Relaxed surfaces of TiBeB (P63/mmc)

Miller indices refer to the conventional cell with roughly a = 3.3 Å, c = 12.8 Å. A slab's termination, or an adsorbate's site, needn't be the most stable one. Unless it was free, the lattice is the bulk crystal's, which may come from another functional.

A (0001) slab (4 B, 4 Be and 4 Ti atoms), relaxed in r2SCAN with the first 6 atoms held:
12
Lattice="3.2957 0 0 -1.6479 2.8542 0 0 0 25.5458" pbc="T T F"
Ti 0 0 10.434
B 1.648 0.951 11.916
Be 0 1.903 12.028
Ti 0 0 13.517
Be 0 1.903 15.007
B 1.648 0.951 15.119
Ti 0 0 7.445
Be 1.648 0.951 8.843
B 0 1.903 8.8
Ti 0 0 16.627
B 0 1.903 17.714
Be 1.648 0.951 18.111

A (0001) slab (4 B, 4 Be and 4 Ti atoms), relaxed in r2SCAN with the first 6 atoms held:
12
Lattice="3.2957 0 0 -1.6479 2.8542 0 0 0 25.5525" pbc="T T F"
Ti 0 0 10.434
Be 0 1.903 11.923
B 1.648 0.951 12.035
Ti 0 0 13.517
B 0 1.903 15
Be 1.648 0.951 15.112
Ti 0 0 7.443
B 1.648 0.951 8.742
Be 0 1.903 8.883
Ti 0 0 16.622
B 0 1.903 17.703
Be 1.648 0.951 18.056

A (10-14) slab (20 B, 20 Be and 20 Ti atoms), relaxed in r2SCAN:
60
Lattice="3.2957 0 0 0 16.8075 0 0 0 23.8578" pbc="T T F"
Be 1.648 13.263 7.315
Be 0 0.731 7.419
B 0 9.279 7.587
B 1.648 5.171 7.69
Ti 0 6.657 7.732
Ti 1.648 10.784 7.655
Ti 1.648 2.497 7.936
B 0 12.665 7.903
Ti 0 15.057 7.867
B 1.648 0.12 8.049
Be 1.648 8.458 7.992
Be 0 4.341 8.118
Be 0 11.391 9.338
B 0 2.982 9.489
B 1.648 7.2 9.459
Be 1.648 15.636 9.463
Ti 1.648 13.202 9.728
Ti 0 8.957 9.8
Ti 0 0.62 9.891
Ti 1.648 4.782 9.943
B 1.648 10.767 10.076
Be 0 6.542 10.181
B 0 15.04 10.167
Be 1.648 2.425 10.323
Be 1.648 9.564 11.533
Be 0 13.707 11.491
B 1.648 1.072 11.615
B 0 5.363 11.664
Ti 0 11.318 11.787
Ti 1.648 7.114 11.929
Ti 1.648 15.517 11.929
Ti 0 2.909 12.071
B 0 8.864 12.194
B 1.648 13.156 12.242
Be 1.648 4.663 12.324
Be 0 0.52 12.367
Be 1.648 11.802 13.535
Be 0 7.685 13.676
B 0 15.995 13.691
B 1.648 3.46 13.782
Ti 1.648 9.445 13.915
Ti 0 13.607 13.967
Ti 1.648 1.025 14.13
Ti 0 5.27 14.058
B 1.648 7.027 14.399
B 0 11.245 14.369
Be 1.648 15.399 14.395
Be 0 2.836 14.52
Be 0 9.887 15.74
B 1.648 14.107 15.809
Be 1.648 5.769 15.866
Ti 1.648 11.73 15.921
B 0 1.562 15.955
Ti 0 15.978 15.991
Ti 0 7.57 16.126
Ti 1.648 3.444 16.203
B 1.648 9.056 16.168
B 0 4.949 16.271
Be 0 13.496 16.439
Be 1.648 0.964 16.543

A (10-13) slab (20 B, 20 Be and 20 Ti atoms), relaxed in r2SCAN with the first 21 atoms held:
60
Lattice="3.2957 0 0 1.6479 15.0155 0 0 0 26.6788" pbc="T T F"
B 3.296 4.114 11.449
Ti 1.648 5.972 11.581
Be 3.296 7.738 11.649
Be 3.296 14.974 12.039
Ti 3.296 1.811 12.167
Be 1.648 3.664 12.295
Be 1.648 10.9 12.686
Ti 3.296 12.666 12.753
B 1.648 14.524 12.885
B 3.296 6.745 13.276
Ti 1.648 8.505 13.339
B 3.296 10.265 13.403
B 1.648 2.486 13.794
Ti 3.296 4.344 13.926
Be 1.648 6.11 13.993
Be 1.648 13.347 14.384
Ti 1.648 0.184 14.512
Be 3.296 2.036 14.64
Be 3.296 9.273 15.03
Ti 1.648 11.038 15.098
B 3.296 12.896 15.23
Be 1.648 3.161 7.358
Ti 3.296 4.898 7.64
Be 1.648 13.991 7.985
B 3.296 2.647 8.127
Ti 1.648 0.778 8.216
Ti 1.648 11.598 8.683
B 3.296 13.475 8.665
B 3.296 10.079 8.775
B 1.648 5.716 9.032
Ti 3.296 7.533 9.307
Be 1.648 9.343 9.276
Be 3.296 1.573 9.717
Ti 1.648 3.4 9.825
Be 3.296 5.259 9.956
Be 3.296 12.444 10.291
Ti 1.648 14.25 10.379
B 1.648 1.095 10.522
B 1.648 8.292 10.867
Ti 3.296 10.098 11.025
B 1.648 11.881 11.069
B 1.648 5.086 15.606
Ti 3.296 6.899 15.661
B 1.648 8.7 15.831
B 3.296 0.885 16.14
Ti 1.648 2.746 16.267
Be 3.296 4.527 16.404
Ti 1.648 13.671 16.617
Be 1.648 0.41 16.946
Be 3.296 12.06 17.337
Be 1.648 7.592 17.433
Ti 3.296 9.607 17.378
B 1.648 11.208 17.585
B 3.296 6.747 17.902
B 3.296 3.363 17.992
Ti 1.648 5.264 18.04
B 3.296 14.05 18.32
Ti 3.296 0.749 18.572
Be 1.648 2.7 18.656
Be 1.648 12.945 18.772

A (11-28) slab (40 B, 40 Be and 40 Ti atoms), relaxed in r2SCAN:
120
Lattice="5.7084 0 0 0 18.0538 0 0 0 24.9198" pbc="T T F"
Ti 3.011 2.902 7.443
Ti 2.697 11.928 7.443
Be 1.917 0.739 7.467
Be 3.797 5.252 7.475
B 1.969 5.399 7.53
Ti 2.815 7.418 7.451
Be 3.792 9.766 7.467
Be 1.912 14.279 7.475
B 3.739 14.426 7.53
Ti 2.894 16.445 7.451
B 3.747 0.845 7.58
B 1.962 9.872 7.58
Be 0.942 3.987 8.344
Be 4.766 13.014 8.344
Be 0.927 8.512 8.412
Be 4.781 17.538 8.412
Ti 5.632 1.695 8.546
B 4.737 3.975 8.491
Ti 0.061 6.2 8.54
Ti 0.076 10.722 8.546
B 0.971 13.001 8.491
Ti 5.648 15.227 8.54
B 4.747 8.561 8.553
B 0.961 17.587 8.553
B 1.892 2.763 9.515
B 3.816 11.79 9.515
B 1.896 7.338 9.623
Be 3.828 7.271 9.589
Be 1.88 16.298 9.589
B 3.812 16.365 9.623
Ti 2.865 0.527 9.704
Be 3.803 2.827 9.683
Ti 2.835 5.042 9.684
Ti 2.843 9.554 9.704
Be 1.905 11.854 9.683
Ti 2.874 14.069 9.684
B 4.767 1.59 10.74
Ti 0.02 3.906 10.72
B 0.942 10.616 10.74
Ti 5.688 12.933 10.72
Be 0.957 1.673 10.786
Be 0.957 6.125 10.753
B 4.778 6.177 10.798
Ti 5.707 8.405 10.759
Be 4.752 10.7 10.786
B 0.93 15.204 10.798
Be 4.751 15.151 10.753
Ti 0.002 17.432 10.759
B 1.912 0.413 11.857
Ti 2.863 2.702 11.892
Be 3.82 4.924 11.871
B 1.911 4.994 11.926
Ti 2.854 7.219 11.882
B 3.797 9.44 11.857
Ti 2.846 11.729 11.892
Be 1.888 13.951 11.871
B 3.798 14.021 11.926
Ti 2.854 16.246 11.882
Be 3.816 0.479 11.959
Be 1.892 9.506 11.959
Ti 0.009 1.517 13.028
Be 0.962 3.74 12.961
Ti 0 6.026 13.038
B 0.943 8.251 12.994
Be 4.743 8.321 13.049
Ti 5.7 10.544 13.028
Be 4.746 12.766 12.961
Ti 0 15.053 13.038
Be 0.966 17.348 13.049
B 4.765 17.278 12.994
B 4.766 3.805 13.063
B 0.942 12.832 13.063
Be 3.811 2.546 14.134
B 3.784 7.068 14.121
Be 1.897 11.573 14.134
B 1.924 16.095 14.121
Ti 2.874 0.313 14.199
B 1.913 2.629 14.18
Ti 2.856 4.84 14.161
Be 1.897 7.121 14.167
Ti 2.834 9.34 14.199
B 3.796 11.656 14.18
Ti 2.853 13.867 14.161
Be 3.811 16.148 14.167
Be 0.949 1.391 15.237
Ti 0.011 3.691 15.216
Ti 0.019 8.203 15.236
Be 4.759 10.418 15.237
Ti 5.697 12.718 15.216
Ti 5.689 17.23 15.236
B 0.958 5.907 15.297
Be 4.734 5.974 15.331
B 4.75 14.934 15.297
Be 0.974 15.001 15.331
B 4.746 1.456 15.404
B 0.962 10.483 15.404
B 1.883 0.244 16.428
Ti 2.778 2.523 16.374
B 3.815 4.685 16.367
Ti 2.793 7.045 16.38
B 3.826 9.271 16.428
Ti 2.93 11.55 16.374
B 1.893 13.712 16.367
Ti 2.915 16.072 16.38
Be 1.927 4.734 16.508
Be 3.781 13.761 16.508
Be 3.796 0.231 16.576
Be 1.912 9.258 16.576
B 0.893 3.373 17.34
B 4.816 12.4 17.34
B 0.885 7.846 17.39
Be 4.766 7.993 17.445
B 4.823 16.873 17.39
Be 0.943 17.02 17.445
Ti 0.157 1.317 17.476
Be 4.771 3.479 17.453
Ti 0.039 5.827 17.469
Ti 5.551 10.344 17.476
Be 0.938 12.506 17.453
Ti 5.669 14.854 17.469

A (0001) slab (16 B, 16 Be and 16 Ti atoms), relaxed in r2SCAN:
48
Lattice="3.2957 0 0 0 11.4168 0 0 0 27.0349" pbc="T T F"
Ti 0 11.268 7.442
Ti 1.648 8.8 7.46
Be 1.648 6.603 8.705
Be 1.648 1.006 8.789
B 0 7.652 8.781
Be 0 3.824 8.921
Be 0 9.528 8.95
B 1.648 10.493 8.904
B 0 1.85 9.169
B 1.648 4.747 9.371
Ti 1.648 2.788 10.384
Ti 0 5.785 10.374
Ti 1.648 8.516 10.444
Ti 0 0.004 10.477
Be 1.648 4.752 11.882
B 1.648 6.675 11.94
B 0 9.506 11.894
B 1.648 0.924 11.966
Be 0 1.885 12.009
B 0 3.787 12.003
Be 0 7.616 12.033
Be 1.648 10.448 12.019
Ti 1.648 2.863 13.478
Ti 0 5.683 13.478
Ti 1.648 8.571 13.557
Ti 0 11.391 13.557
Be 0 1.907 15.002
Be 1.648 4.74 15.016
Be 0 7.593 15.026
B 0 9.495 15.032
B 1.648 0.966 15.095
B 0 3.797 15.141
B 1.648 6.632 15.068
Be 1.648 10.461 15.153
Ti 1.648 2.807 16.591
Ti 0 5.713 16.558
Ti 0 0.076 16.661
Ti 1.648 8.497 16.651
B 1.648 10.455 17.663
B 0 7.558 17.866
Be 0 3.819 18.085
B 1.648 4.785 18.131
Be 0 9.533 18.113
Be 1.648 6.715 18.245
Be 1.648 0.895 18.33
B 0 1.944 18.254
Ti 1.648 3.091 19.575
Ti 0 5.56 19.593
